Relaxed structures from a DFT study of an adlayer of CHC on Co/Si-terminated CoSi(100)

They can include metastable forms and reference structures, such as a clean host or a free molecule. Learned potentials proposed many of the starting structures, and made any amorphous part.

A slab (C12Co48H6Si48), relaxed in rev-vdW-DF2 with the first 48 atoms held:
114
Lattice="12.4992 0 0 -3.1248 9.3744 0 0 0 25" pbc="T T F"
Co 0 2.219 6
Co 6.25 2.219 6
Co 3.125 5.344 6
Co 9.374 5.344 6
Co 0 8.469 6
Co 6.25 8.469 6
Si 0.983 0 6.055
Si 7.232 0 6.055
Si 4.107 3.125 6.055
Si 10.357 3.125 6.055
Si 0.983 6.25 6.055
Si 7.232 6.25 6.055
Si 4.687 0.58 6.874
Si 10.937 0.58 6.874
Co 2.468 1.562 6.929
Co 8.718 1.562 6.929
Si 1.562 3.704 6.874
Si 7.812 3.704 6.874
Co -0.657 4.687 6.929
Co 5.593 4.687 6.929
Si -1.562 6.829 6.874
Si 4.687 6.829 6.874
Co 2.468 7.812 6.929
Co 8.718 7.812 6.929
Co 4.687 2.468 8.21
Co 10.937 2.468 8.21
Co 1.562 5.593 8.21
Co 7.812 5.593 8.21
Co -1.562 8.718 8.21
Co 4.687 8.718 8.21
Si 0.58 1.562 8.264
Si 6.829 1.562 8.264
Si 3.704 4.687 8.264
Si 9.954 4.687 8.264
Si 0.58 7.812 8.264
Si 6.829 7.812 8.264
Co 5.344 0 9.139
Co 11.594 0 9.139
Si 3.125 0.983 9.084
Si 9.374 0.983 9.084
Co 2.219 3.125 9.139
Co 8.469 3.125 9.139
Si 0 4.107 9.084
Si 6.25 4.107 9.084
Co -0.906 6.25 9.139
Co 5.344 6.25 9.139
Si 3.125 7.232 9.084
Si 9.374 7.232 9.084
Co 0.019 2.223 10.408
Co 6.269 2.223 10.408
Co 3.144 5.348 10.408
Co 9.393 5.347 10.408
Co 0.019 8.472 10.408
Co 6.269 8.472 10.408
Si 4.111 3.117 10.487
Si 10.36 3.117 10.488
Si 0.986 6.242 10.487
Si 7.236 6.242 10.487
Si -2.139 9.367 10.487
Si 4.111 9.367 10.487
Si 4.694 0.564 11.31
Si 10.944 0.564 11.311
Si 1.569 3.689 11.31
Si 7.819 3.689 11.31
Si -1.556 6.814 11.309
Si 4.694 6.814 11.31
Co 2.471 1.544 11.367
Co 8.721 1.544 11.367
Co -0.653 4.669 11.366
Co 5.596 4.668 11.366
Co 2.472 7.794 11.366
Co 8.721 7.793 11.367
Co 4.718 2.47 12.586
Co 10.967 2.47 12.586
Co 1.593 5.594 12.585
Co 7.843 5.594 12.585
Co -1.532 8.719 12.585
Co 4.718 8.719 12.585
Si 0.556 1.523 12.747
Si 6.805 1.523 12.747
Si 3.681 4.648 12.746
Si 9.931 4.648 12.747
Si 0.556 7.774 12.745
Si 6.806 7.773 12.745
Co 2.183 3.086 13.533
Co 8.433 3.086 13.533
Co -0.94 6.212 13.531
Co 5.309 6.212 13.532
Co 2.182 9.335 13.533
Co 8.432 9.335 13.533
Si 3.212 0.88 13.58
Si 9.462 0.88 13.58
Si 0.087 4.005 13.58
Si 6.337 4.005 13.58
Si 3.213 7.129 13.579
Si 9.463 7.129 13.579
C 2.579 1.788 15.046
C 8.828 1.786 15.046
C -0.539 4.918 15.046
C 5.708 4.916 15.046
C 2.577 8.034 15.044
C 8.828 8.034 15.044
C 2.079 2.881 15.484
C 8.327 2.879 15.484
C -1.034 6.014 15.483
C 5.211 6.011 15.483
C 2.074 9.125 15.484
C 8.324 9.125 15.484
H 4.821 0.308 16.332
H 11.07 0.308 16.332
H 1.705 3.442 16.331
H 7.952 3.44 16.331
H -1.401 6.581 16.329
H 4.84 6.575 16.33

A slab (C12Co48H6Si48), relaxed in rev-vdW-DF2 with the first 48 atoms held:
114
Lattice="12.4992 0 0 -3.1248 9.3744 0 0 0 25" pbc="T T F"
Co 0 2.219 6
Co 6.25 2.219 6
Co 3.125 5.344 6
Co 9.374 5.344 6
Co 0 8.469 6
Co 6.25 8.469 6
Si 0.983 0 6.055
Si 7.232 0 6.055
Si 4.107 3.125 6.055
Si 10.357 3.125 6.055
Si 0.983 6.25 6.055
Si 7.232 6.25 6.055
Si 4.687 0.58 6.874
Si 10.937 0.58 6.874
Co 2.468 1.562 6.929
Co 8.718 1.562 6.929
Si 1.562 3.704 6.874
Si 7.812 3.704 6.874
Co -0.657 4.687 6.929
Co 5.593 4.687 6.929
Si -1.562 6.829 6.874
Si 4.687 6.829 6.874
Co 2.468 7.812 6.929
Co 8.718 7.812 6.929
Co 4.687 2.468 8.21
Co 10.937 2.468 8.21
Co 1.562 5.593 8.21
Co 7.812 5.593 8.21
Co -1.562 8.718 8.21
Co 4.687 8.718 8.21
Si 0.58 1.562 8.264
Si 6.829 1.562 8.264
Si 3.704 4.687 8.264
Si 9.954 4.687 8.264
Si 0.58 7.812 8.264
Si 6.829 7.812 8.264
Co 5.344 0 9.139
Co 11.594 0 9.139
Si 3.125 0.983 9.084
Si 9.374 0.983 9.084
Co 2.219 3.125 9.139
Co 8.469 3.125 9.139
Si 0 4.107 9.084
Si 6.25 4.107 9.084
Co -0.906 6.25 9.139
Co 5.344 6.25 9.139
Si 3.125 7.232 9.084
Si 9.374 7.232 9.084
Co 0.012 2.23 10.405
Co 6.25 2.212 10.417
Co 9.375 5.337 10.417
Co 3.137 5.355 10.405
Co 0.001 8.461 10.417
Co 6.261 8.48 10.405
Si 7.234 0.005 10.47
Si 4.107 3.12 10.516
Si 10.359 3.13 10.47
Si 7.232 6.245 10.516
Si 0.984 6.255 10.47
Si -2.142 9.37 10.516
Si 4.668 0.548 11.317
Si 10.955 0.598 11.264
Co 8.74 1.552 11.344
Si 1.58 3.723 11.264
Si 7.793 3.674 11.316
Co -0.634 4.677 11.344
Si -1.582 6.798 11.316
Si 4.705 6.847 11.265
Co 2.491 7.802 11.344
Co 2.47 1.533 11.366
Co 5.595 4.657 11.367
Co 8.72 7.782 11.366
Co 10.946 2.501 12.569
Co 1.572 5.626 12.569
Co 4.696 8.751 12.569
Si 6.866 1.489 12.709
Co 4.805 2.41 12.651
Si 9.991 4.614 12.709
Co 7.93 5.536 12.651
Si 0.616 7.738 12.709
Co -1.445 8.66 12.651
Si 0.572 1.744 12.761
Si 3.697 4.869 12.761
Si 6.822 7.994 12.761
Co 11.651 0.08 13.408
Co 2.276 3.204 13.408
Co 5.402 6.329 13.408
Co 8.395 3.086 13.537
Co -0.98 6.21 13.537
Co 2.145 9.335 13.537
Si 9.496 0.92 13.603
Si 3.187 1.012 13.594
Si 0.121 4.045 13.603
Si 6.312 4.137 13.594
Si 3.247 7.17 13.603
Si 9.437 7.262 13.594
C 0.634 0.018 14.381
C 3.759 3.143 14.38
C 6.884 6.268 14.381
C 5.105 3.122 14.644
C 8.23 6.247 14.644
C -1.145 9.371 14.643
C 8.787 1.794 15.049
C -0.588 4.919 15.049
C 2.537 8.043 15.049
H 5.531 2.452 15.401
H 8.657 5.576 15.399
H -0.719 8.7 15.399
C 8.229 2.859 15.49
C -1.147 5.983 15.49
C 1.976 9.106 15.491
H 4.702 0.225 16.369
H 7.835 3.356 16.369
H -1.543 6.479 16.369

A slab (C12Co48H6Si48), relaxed in rev-vdW-DF2 with the first 48 atoms held:
114
Lattice="12.4992 0 0 -3.1248 9.3744 0 0 0 25" pbc="T T F"
Co 0 2.219 6
Co 6.25 2.219 6
Co 3.125 5.344 6
Co 9.374 5.344 6
Co 0 8.469 6
Co 6.25 8.469 6
Si 0.983 0 6.055
Si 7.232 0 6.055
Si 4.107 3.125 6.055
Si 10.357 3.125 6.055
Si 0.983 6.25 6.055
Si 7.232 6.25 6.055
Si 4.687 0.58 6.874
Si 10.937 0.58 6.874
Co 2.468 1.562 6.929
Co 8.718 1.562 6.929
Si 1.562 3.704 6.874
Si 7.812 3.704 6.874
Co -0.657 4.687 6.929
Co 5.593 4.687 6.929
Si -1.562 6.829 6.874
Si 4.687 6.829 6.874
Co 2.468 7.812 6.929
Co 8.718 7.812 6.929
Co 4.687 2.468 8.21
Co 10.937 2.468 8.21
Co 1.562 5.593 8.21
Co 7.812 5.593 8.21
Co -1.562 8.718 8.21
Co 4.687 8.718 8.21
Si 0.58 1.562 8.264
Si 6.829 1.562 8.264
Si 3.704 4.687 8.264
Si 9.954 4.687 8.264
Si 0.58 7.812 8.264
Si 6.829 7.812 8.264
Co 5.344 0 9.139
Co 11.594 0 9.139
Si 3.125 0.983 9.084
Si 9.374 0.983 9.084
Co 2.219 3.125 9.139
Co 8.469 3.125 9.139
Si 0 4.107 9.084
Si 6.25 4.107 9.084
Co -0.906 6.25 9.139
Co 5.344 6.25 9.139
Si 3.125 7.232 9.084
Si 9.374 7.232 9.084
Co 0.012 2.212 10.419
Co 6.262 2.22 10.403
Co 3.151 5.348 10.407
Co 9.385 5.344 10.428
Co 0.015 8.471 10.407
Co 6.258 8.469 10.417
Si 4.11 3.115 10.478
Si 10.375 3.107 10.46
Si 0.993 6.25 10.478
Si 7.233 6.259 10.51
Si -2.146 9.358 10.487
Si 4.103 9.364 10.492
Si 4.702 0.56 11.305
Si 10.922 0.554 11.338
Co 8.705 1.546 11.322
Si 1.576 3.684 11.3
Si 7.814 3.68 11.277
Co -0.613 4.69 11.343
Si -1.579 6.827 11.338
Si 4.704 6.819 11.316
Co 2.467 1.535 11.358
Co 5.592 4.664 11.379
Co 2.478 7.798 11.369
Co 8.714 7.809 11.381
Co 4.696 2.437 12.568
Co 10.957 2.494 12.595
Si 10.028 4.633 12.632
Co 7.774 5.483 12.641
Co 1.603 5.587 12.581
Co -1.497 8.738 12.607
Co 4.721 8.734 12.61
Si 0.557 1.531 12.729
Si 3.673 4.637 12.733
Si 0.586 7.789 12.713
Si 6.825 1.536 12.836
Si 6.831 7.796 12.801
Co 8.446 3.134 13.449
Si 9.381 1.007 13.493
Co 2.18 3.078 13.515
Co 5.288 6.215 13.536
Co 11.506 0.03 13.617
Si 3.209 0.892 13.592
Si 6.237 3.904 13.569
Si 0.092 3.997 13.571
Co -0.839 6.284 13.552
Si 3.215 7.123 13.572
Co 2.177 9.335 13.565
C 9.285 5.794 13.949
Si 9.77 7.567 14.07
C 8.491 4.765 14.515
C 5.608 4.849 15.013
C -0.354 4.976 15.047
C 2.512 7.991 15.029
C 2.577 1.798 15.057
C 9.049 8.577 15.402
C 2.088 2.902 15.476
H 7.937 4.92 15.453
C 5.104 5.932 15.471
C -0.642 6.113 15.544
C 1.964 9.062 15.477
C 11.478 0.259 15.583
H 4.658 0.194 16.334
H 11.058 0.962 16.29
H 1.725 3.49 16.31
H 4.701 6.452 16.331
H -0.758 6.726 16.429

A slab (C14Co48H7Si48), relaxed in rev-vdW-DF2 with the first 48 atoms held:
117
Lattice="12.4992 0 0 -3.1248 9.3744 0 0 0 25" pbc="T T F"
Co 0 2.219 6
Co 6.25 2.219 6
Co 3.125 5.344 6
Co 9.374 5.344 6
Co 0 8.469 6
Co 6.25 8.469 6
Si 0.983 0 6.055
Si 7.232 0 6.055
Si 4.107 3.125 6.055
Si 10.357 3.125 6.055
Si 0.983 6.25 6.055
Si 7.232 6.25 6.055
Si 4.687 0.58 6.874
Si 10.937 0.58 6.874
Co 2.468 1.562 6.929
Co 8.718 1.562 6.929
Si 1.562 3.704 6.874
Si 7.812 3.704 6.874
Co -0.657 4.687 6.929
Co 5.593 4.687 6.929
Si -1.562 6.829 6.874
Si 4.687 6.829 6.874
Co 2.468 7.812 6.929
Co 8.718 7.812 6.929
Co 4.687 2.468 8.21
Co 10.937 2.468 8.21
Co 1.562 5.593 8.21
Co 7.812 5.593 8.21
Co -1.562 8.718 8.21
Co 4.687 8.718 8.21
Si 0.58 1.562 8.264
Si 6.829 1.562 8.264
Si 3.704 4.687 8.264
Si 9.954 4.687 8.264
Si 0.58 7.812 8.264
Si 6.829 7.812 8.264
Co 5.344 0 9.139
Co 11.594 0 9.139
Si 3.125 0.983 9.084
Si 9.374 0.983 9.084
Co 2.219 3.125 9.139
Co 8.469 3.125 9.139
Si 0 4.107 9.084
Si 6.25 4.107 9.084
Co -0.906 6.25 9.139
Co 5.344 6.25 9.139
Si 3.125 7.232 9.084
Si 9.374 7.232 9.084
Co 0.016 2.221 10.402
Co 6.273 2.231 10.415
Co 3.144 5.343 10.408
Co 9.39 5.34 10.409
Co 0.022 8.471 10.408
Co 6.252 8.459 10.438
Si 7.233 0.009 10.502
Si 4.117 3.121 10.485
Si 10.357 3.111 10.474
Si 0.986 6.246 10.469
Si 7.243 6.228 10.471
Si -2.136 9.372 10.481
Si 4.702 0.57 11.309
Si 10.922 0.569 11.34
Si 1.567 3.685 11.293
Si 7.822 3.681 11.318
Co -0.653 4.667 11.345
Si -1.555 6.812 11.3
Si 4.685 6.804 11.298
Co 2.476 1.549 11.357
Co 8.717 1.552 11.372
Co 5.564 4.696 11.438
Co 2.465 7.803 11.372
Co 8.755 7.812 11.355
Co 4.718 2.457 12.58
Co 11.012 2.497 12.579
Co 1.562 5.577 12.561
Co 7.83 5.599 12.586
Co -1.533 8.711 12.587
Si 0.595 1.552 12.716
Si 3.644 4.625 12.74
Si 9.938 4.668 12.713
Si 6.895 7.72 12.65
Si 0.533 7.77 12.725
Co 4.639 8.583 12.662
Si 6.831 1.522 12.803
Co 2.165 3.082 13.54
Si 6.328 3.978 13.548
Co -0.948 6.2 13.513
Co 11.687 0.045 13.563
Si 3.2 0.888 13.572
Co 8.441 3.129 13.579
Si 0.083 4.015 13.582
Si 3.017 7.061 13.591
Si 9.45 7.105 13.581
Co 2.134 9.335 13.55
Co 5.213 6.358 13.719
C 6.211 8.948 13.922
Si 9.847 1.345 14.068
C 5.229 8.143 14.52
C 2.511 1.755 15.039
C 5.608 4.797 15.014
C -0.555 4.912 15.051
C 2.37 7.971 15.052
C 9.05 8.113 15.053
C 9.103 2.332 15.4
H 4.683 8.417 15.43
C 1.997 2.841 15.482
C 8.405 3.392 15.539
C -1.044 6.014 15.474
C 1.89 9.075 15.486
C 8.783 9.257 15.549
C 5.033 5.746 15.621
H 7.964 4.11 16.22
H 4.604 0.243 16.329
H 1.591 3.38 16.329
H -1.409 6.598 16.309
H 11.821 0.498 16.435
H 4.604 6.197 16.504

A slab (C14Co48H7Si48), relaxed in rev-vdW-DF2 with the first 48 atoms held:
117
Lattice="12.4992 0 0 -3.1248 9.3744 0 0 0 25" pbc="T T F"
Co 0 2.219 6
Co 6.25 2.219 6
Co 3.125 5.344 6
Co 9.374 5.344 6
Co 0 8.469 6
Co 6.25 8.469 6
Si 0.983 0 6.055
Si 7.232 0 6.055
Si 4.107 3.125 6.055
Si 10.357 3.125 6.055
Si 0.983 6.25 6.055
Si 7.232 6.25 6.055
Si 4.687 0.58 6.874
Si 10.937 0.58 6.874
Co 2.468 1.562 6.929
Co 8.718 1.562 6.929
Si 1.562 3.704 6.874
Si 7.812 3.704 6.874
Co -0.657 4.687 6.929
Co 5.593 4.687 6.929
Si -1.562 6.829 6.874
Si 4.687 6.829 6.874
Co 2.468 7.812 6.929
Co 8.718 7.812 6.929
Co 4.687 2.468 8.21
Co 10.937 2.468 8.21
Co 1.562 5.593 8.21
Co 7.812 5.593 8.21
Co -1.562 8.718 8.21
Co 4.687 8.718 8.21
Si 0.58 1.562 8.264
Si 6.829 1.562 8.264
Si 3.704 4.687 8.264
Si 9.954 4.687 8.264
Si 0.58 7.812 8.264
Si 6.829 7.812 8.264
Co 5.344 0 9.139
Co 11.594 0 9.139
Si 3.125 0.983 9.084
Si 9.374 0.983 9.084
Co 2.219 3.125 9.139
Co 8.469 3.125 9.139
Si 0 4.107 9.084
Si 6.25 4.107 9.084
Co -0.906 6.25 9.139
Co 5.344 6.25 9.139
Si 3.125 7.232 9.084
Si 9.374 7.232 9.084
Co 0.001 2.222 10.407
Co 6.245 2.224 10.428
Co 9.378 5.333 10.419
Co 3.141 5.351 10.416
Co 0.004 8.459 10.424
Co 6.243 8.464 10.412
Si 7.231 0.018 10.486
Si 4.112 3.124 10.525
Si 10.354 3.123 10.46
Si 7.246 6.212 10.469
Si 0.989 6.259 10.458
Si -2.14 9.37 10.505
Si 4.676 0.557 11.323
Si 10.929 0.601 11.294
Co 8.728 1.555 11.324
Si 1.578 3.71 11.261
Si 7.79 3.655 11.327
Co -0.637 4.673 11.331
Si -1.566 6.804 11.305
Si 4.697 6.843 11.265
Co 2.481 1.526 11.357
Co 5.579 4.685 11.439
Co 2.509 7.814 11.355
Co 8.752 7.787 11.356
Co 10.973 2.512 12.581
Co 7.909 5.533 12.636
Co 1.536 5.611 12.551
Si 6.877 7.857 12.552
Si 0.581 1.705 12.707
Co 4.812 2.408 12.668
Si 9.998 4.628 12.684
Si 0.596 7.738 12.691
Co -1.468 8.668 12.672
Co 4.684 8.656 12.682
Si 6.902 1.494 12.763
Si 3.674 4.85 12.775
Co 2.25 3.181 13.414
Co 11.647 0.079 13.535
Co -0.985 6.197 13.521
Si 3.171 1.014 13.592
Co 8.396 3.114 13.594
Si 0.109 4.022 13.606
Si 6.308 4.123 13.63
Co 5.337 6.431 13.554
Si 3.057 7.102 13.589
Si 9.444 7.228 13.591
Co 2.111 9.339 13.551
C 6.31 9.021 13.97
Si 9.884 1.414 14.148
C 6.909 6.048 14.328
C 3.731 3.169 14.389
C -2.474 9.327 14.439
C 5.363 8.128 14.516
C 8.234 6.212 14.643
C 5.073 3.137 14.666
C -1.135 9.365 14.68
C -0.588 4.912 15.05
C 2.42 8.006 15.054
C 8.983 2.317 15.429
H 5.476 2.473 15.442
H 8.727 5.54 15.358
H -0.672 8.704 15.423
C -1.141 5.978 15.486
H 4.822 8.313 15.453
C 1.924 9.098 15.5
C 8.098 3.226 15.565
H 7.506 3.772 16.293
H 4.671 0.224 16.386
H -1.529 6.486 16.362

A slab (C14Co48H7Si48), relaxed in rev-vdW-DF2 with the first 48 atoms held:
117
Lattice="12.4992 0 0 -3.1248 9.3744 0 0 0 25" pbc="T T F"
Co 0 2.219 6
Co 6.25 2.219 6
Co 3.125 5.344 6
Co 9.374 5.344 6
Co 0 8.469 6
Co 6.25 8.469 6
Si 0.983 0 6.055
Si 7.232 0 6.055
Si 4.107 3.125 6.055
Si 10.357 3.125 6.055
Si 0.983 6.25 6.055
Si 7.232 6.25 6.055
Si 4.687 0.58 6.874
Si 10.937 0.58 6.874
Co 2.468 1.562 6.929
Co 8.718 1.562 6.929
Si 1.562 3.704 6.874
Si 7.812 3.704 6.874
Co -0.657 4.687 6.929
Co 5.593 4.687 6.929
Si -1.562 6.829 6.874
Si 4.687 6.829 6.874
Co 2.468 7.812 6.929
Co 8.718 7.812 6.929
Co 4.687 2.468 8.21
Co 10.937 2.468 8.21
Co 1.562 5.593 8.21
Co 7.812 5.593 8.21
Co -1.562 8.718 8.21
Co 4.687 8.718 8.21
Si 0.58 1.562 8.264
Si 6.829 1.562 8.264
Si 3.704 4.687 8.264
Si 9.954 4.687 8.264
Si 0.58 7.812 8.264
Si 6.829 7.812 8.264
Co 5.344 0 9.139
Co 11.594 0 9.139
Si 3.125 0.983 9.084
Si 9.374 0.983 9.084
Co 2.219 3.125 9.139
Co 8.469 3.125 9.139
Si 0 4.107 9.084
Si 6.25 4.107 9.084
Co -0.906 6.25 9.139
Co 5.344 6.25 9.139
Si 3.125 7.232 9.084
Si 9.374 7.232 9.084
Co 0.008 2.211 10.409
Co 6.27 2.224 10.41
Co 3.147 5.341 10.404
Co 9.375 5.341 10.422
Co 0.022 8.472 10.402
Co 6.249 8.47 10.445
Si 7.231 0.005 10.513
Si 4.113 3.115 10.476
Si 10.366 3.107 10.462
Si 7.236 6.245 10.484
Si 0.99 6.253 10.465
Si -2.139 9.37 10.474
Si 4.706 0.559 11.304
Si 1.564 3.679 11.286
Si 7.809 3.681 11.279
Co -0.627 4.694 11.333
Si -1.579 6.828 11.327
Si 4.695 6.805 11.301
Co 8.749 7.827 11.332
Si 10.916 0.571 11.358
Co 2.461 1.541 11.352
Co 8.706 1.544 11.406
Co 5.548 4.691 11.443
Co 2.483 7.795 11.37
Co 4.685 2.424 12.562
Co 10.994 2.535 12.594
Si 10.01 4.679 12.628
Co 7.751 5.507 12.643
Co 1.57 5.568 12.559
Co -1.497 8.731 12.589
Si 0.575 1.55 12.721
Si 3.633 4.612 12.726
Si 6.956 7.711 12.691
Si 0.567 7.797 12.698
Co 4.68 8.58 12.679
Si 6.827 1.52 12.88
Co 2.164 3.074 13.524
Co 8.39 3.217 13.469
Co -0.843 6.287 13.549
Co 11.628 0.073 13.6
Si 3.193 0.884 13.582
Si 6.213 3.878 13.552
Si 0.084 4.01 13.578
Si 3.036 7.052 13.581
Co 2.137 9.32 13.561
Co 5.206 6.346 13.729
Si 9.53 1.376 13.78
C 9.26 5.827 13.973
C 6.229 8.921 13.989
Si 9.804 7.582 14.098
C 8.418 4.845 14.535
C 5.224 8.113 14.551
C 2.542 1.781 15.049
C 5.518 4.738 15.006
C 2.341 7.932 15.042
C -0.36 4.989 15.057
H 4.649 8.388 15.442
C 9.233 8.676 15.43
C 2.053 2.883 15.475
H 7.852 5.032 15.458
C -0.641 6.134 15.541
C 1.853 9.032 15.482
C 11.836 0.451 15.583
C 4.945 5.694 15.604
H 11.593 1.271 16.245
H 4.554 0.185 16.328
H 1.678 3.455 16.315
H -0.749 6.756 16.42
H 4.497 6.137 16.482

A slab (C16Co48H8Si48), relaxed in rev-vdW-DF2 with the first 48 atoms held:
120
Lattice="12.4992 0 0 -3.1248 9.3744 0 0 0 25" pbc="T T F"
Co 0 2.219 6
Co 6.25 2.219 6
Co 3.125 5.344 6
Co 9.374 5.344 6
Co 0 8.469 6
Co 6.25 8.469 6
Si 0.983 0 6.055
Si 7.232 0 6.055
Si 4.107 3.125 6.055
Si 10.357 3.125 6.055
Si 0.983 6.25 6.055
Si 7.232 6.25 6.055
Si 4.687 0.58 6.874
Si 10.937 0.58 6.874
Co 2.468 1.562 6.929
Co 8.718 1.562 6.929
Si 1.562 3.704 6.874
Si 7.812 3.704 6.874
Co -0.657 4.687 6.929
Co 5.593 4.687 6.929
Si -1.562 6.829 6.874
Si 4.687 6.829 6.874
Co 2.468 7.812 6.929
Co 8.718 7.812 6.929
Co 4.687 2.468 8.21
Co 10.937 2.468 8.21
Co 1.562 5.593 8.21
Co 7.812 5.593 8.21
Co -1.562 8.718 8.21
Co 4.687 8.718 8.21
Si 0.58 1.562 8.264
Si 6.829 1.562 8.264
Si 3.704 4.687 8.264
Si 9.954 4.687 8.264
Si 0.58 7.812 8.264
Si 6.829 7.812 8.264
Co 5.344 0 9.139
Co 11.594 0 9.139
Si 3.125 0.983 9.084
Si 9.374 0.983 9.084
Co 2.219 3.125 9.139
Co 8.469 3.125 9.139
Si 0 4.107 9.084
Si 6.25 4.107 9.084
Co -0.906 6.25 9.139
Co 5.344 6.25 9.139
Si 3.125 7.232 9.084
Si 9.374 7.232 9.084
Co 6.269 2.223 10.398
Co 3.142 5.346 10.402
Co 9.38 5.348 10.44
Co 0.019 8.468 10.394
Co 6.273 8.474 10.417
Co 0.007 2.187 10.459
Si 4.11 3.133 10.46
Si 10.373 3.111 10.479
Si 0.992 6.244 10.475
Si 7.239 6.262 10.507
Si -2.139 9.354 10.468
Si 4.113 9.368 10.464
Si 4.694 0.568 11.278
Si 10.943 0.551 11.308
Co 2.51 1.567 11.328
Si 7.817 3.686 11.297
Co -0.623 4.718 11.306
Si -1.565 6.818 11.347
Si 4.696 6.811 11.297
Co 2.478 7.798 11.341
Co 8.653 1.571 11.423
Si 1.513 3.683 11.363
Co 5.601 4.681 11.363
Co 8.694 7.803 11.466
Co 4.692 2.462 12.55
Si 10.087 4.588 12.649
Co 1.613 5.6 12.591
Co 4.675 8.69 12.559
Co -1.485 8.752 12.563
Si 0.718 1.504 12.684
Si 6.747 1.513 12.714
Co 10.759 2.402 12.664
Si 3.682 4.673 12.682
Co 7.777 5.45 12.665
Si 0.614 7.837 12.681
Si 6.774 7.749 12.793
Co 2.168 9.347 13.521
Si 9.277 0.778 13.562
Si 3.219 0.908 13.581
Co 2.258 3.189 13.588
Si 6.12 3.946 13.598
Co 5.241 6.208 13.555
Co -0.745 6.393 13.627
Si 3.181 7.147 13.583
Co 11.454 0.074 13.662
Co 8.279 3.225 13.733
C 9.375 5.737 13.932
C -0.485 1.856 14.017
Si 9.777 7.555 13.96
Si 0.426 4.418 14.202
C -0.884 3.082 14.523
C 8.331 5.008 14.528
C 8.618 1.648 15.024
C 2.643 1.848 15.04
C 2.558 8.067 15.049
C 5.466 4.85 15.063
H 10.858 3.186 15.312
H 7.788 5.324 15.425
C 0.051 5.727 15.414
C 8.923 8.338 15.371
C 2.181 2.933 15.544
C 4.987 5.956 15.492
C 2.085 9.176 15.477
C 8.071 2.624 15.62
C -0.515 6.86 15.56
C 8.114 9.262 15.674
H -0.736 7.687 16.222
H 4.852 0.382 16.317
H 4.571 6.503 16.33
H 10.695 0.464 16.409
H 7.654 3.077 16.508
H 1.899 3.427 16.467

A slab (C16Co48H8Si48), relaxed in rev-vdW-DF2 with the first 48 atoms held:
120
Lattice="12.4992 0 0 -3.1248 9.3744 0 0 0 25" pbc="T T F"
Co 0 2.219 6
Co 6.25 2.219 6
Co 3.125 5.344 6
Co 9.374 5.344 6
Co 0 8.469 6
Co 6.25 8.469 6
Si 0.983 0 6.055
Si 7.232 0 6.055
Si 4.107 3.125 6.055
Si 10.357 3.125 6.055
Si 0.983 6.25 6.055
Si 7.232 6.25 6.055
Si 4.687 0.58 6.874
Si 10.937 0.58 6.874
Co 2.468 1.562 6.929
Co 8.718 1.562 6.929
Si 1.562 3.704 6.874
Si 7.812 3.704 6.874
Co -0.657 4.687 6.929
Co 5.593 4.687 6.929
Si -1.562 6.829 6.874
Si 4.687 6.829 6.874
Co 2.468 7.812 6.929
Co 8.718 7.812 6.929
Co 4.687 2.468 8.21
Co 10.937 2.468 8.21
Co 1.562 5.593 8.21
Co 7.812 5.593 8.21
Co -1.562 8.718 8.21
Co 4.687 8.718 8.21
Si 0.58 1.562 8.264
Si 6.829 1.562 8.264
Si 3.704 4.687 8.264
Si 9.954 4.687 8.264
Si 0.58 7.812 8.264
Si 6.829 7.812 8.264
Co 5.344 0 9.139
Co 11.594 0 9.139
Si 3.125 0.983 9.084
Si 9.374 0.983 9.084
Co 2.219 3.125 9.139
Co 8.469 3.125 9.139
Si 0 4.107 9.084
Si 6.25 4.107 9.084
Co -0.906 6.25 9.139
Co 5.344 6.25 9.139
Si 3.125 7.232 9.084
Si 9.374 7.232 9.084
Co 0.02 2.232 10.413
Co 6.269 2.232 10.413
Co 3.14 5.332 10.409
Co 9.389 5.332 10.409
Co 0.005 8.461 10.426
Co 6.254 8.461 10.426
Si 0.986 0.018 10.499
Si 7.236 0.018 10.499
Si 4.112 3.114 10.475
Si 10.362 3.114 10.475
Si 0.996 6.23 10.45
Si 7.245 6.23 10.451
Si 4.681 0.577 11.335
Si 10.93 0.577 11.335
Si 1.57 3.677 11.307
Si 7.82 3.677 11.307
Si -1.563 6.802 11.285
Si 4.687 6.802 11.285
Co 2.506 7.818 11.346
Co 8.755 7.818 11.346
Co 2.463 1.558 11.37
Co 8.712 1.558 11.37
Co -0.682 4.693 11.416
Co 5.568 4.693 11.416
Co 4.763 2.488 12.576
Co 11.012 2.488 12.576
Co 1.553 5.592 12.566
Co 7.802 5.592 12.566
Si 0.619 7.718 12.601
Si 6.869 7.718 12.601
Si 3.654 4.66 12.709
Si 9.904 4.66 12.709
Co -1.603 8.563 12.662
Co 4.646 8.563 12.662
Si 0.619 1.533 12.814
Si 6.868 1.533 12.814
Si 0.084 3.994 13.549
Si 6.333 3.994 13.549
Co 5.344 0.024 13.578
Co 11.593 0.024 13.578
Co 2.182 3.139 13.582
Co 8.432 3.139 13.582
Si 3.025 7.061 13.606
Si 9.275 7.061 13.606
Co -1.01 6.34 13.694
Co 5.239 6.34 13.694
C -0.016 8.971 13.882
C 6.234 8.971 13.882
Si 3.566 1.372 14.061
Si 9.815 1.372 14.061
C -0.926 8.112 14.507
C 5.323 8.112 14.507
C -0.651 4.781 15.022
C 5.598 4.781 15.022
C 2.557 8.028 15.098
C 8.807 8.028 15.098
C 2.807 2.32 15.416
C 9.056 2.32 15.416
H -1.438 8.356 15.442
H 4.812 8.356 15.442
C 2.116 3.384 15.554
C 8.366 3.384 15.554
C -1.253 5.729 15.601
C 4.996 5.729 15.601
C 2.303 9.162 15.609
C 8.553 9.162 15.609
H 1.665 4.099 16.231
H 7.915 4.099 16.231
H 5.279 0.387 16.498
H 11.529 0.387 16.498
H -1.704 6.191 16.467
H 4.546 6.191 16.468
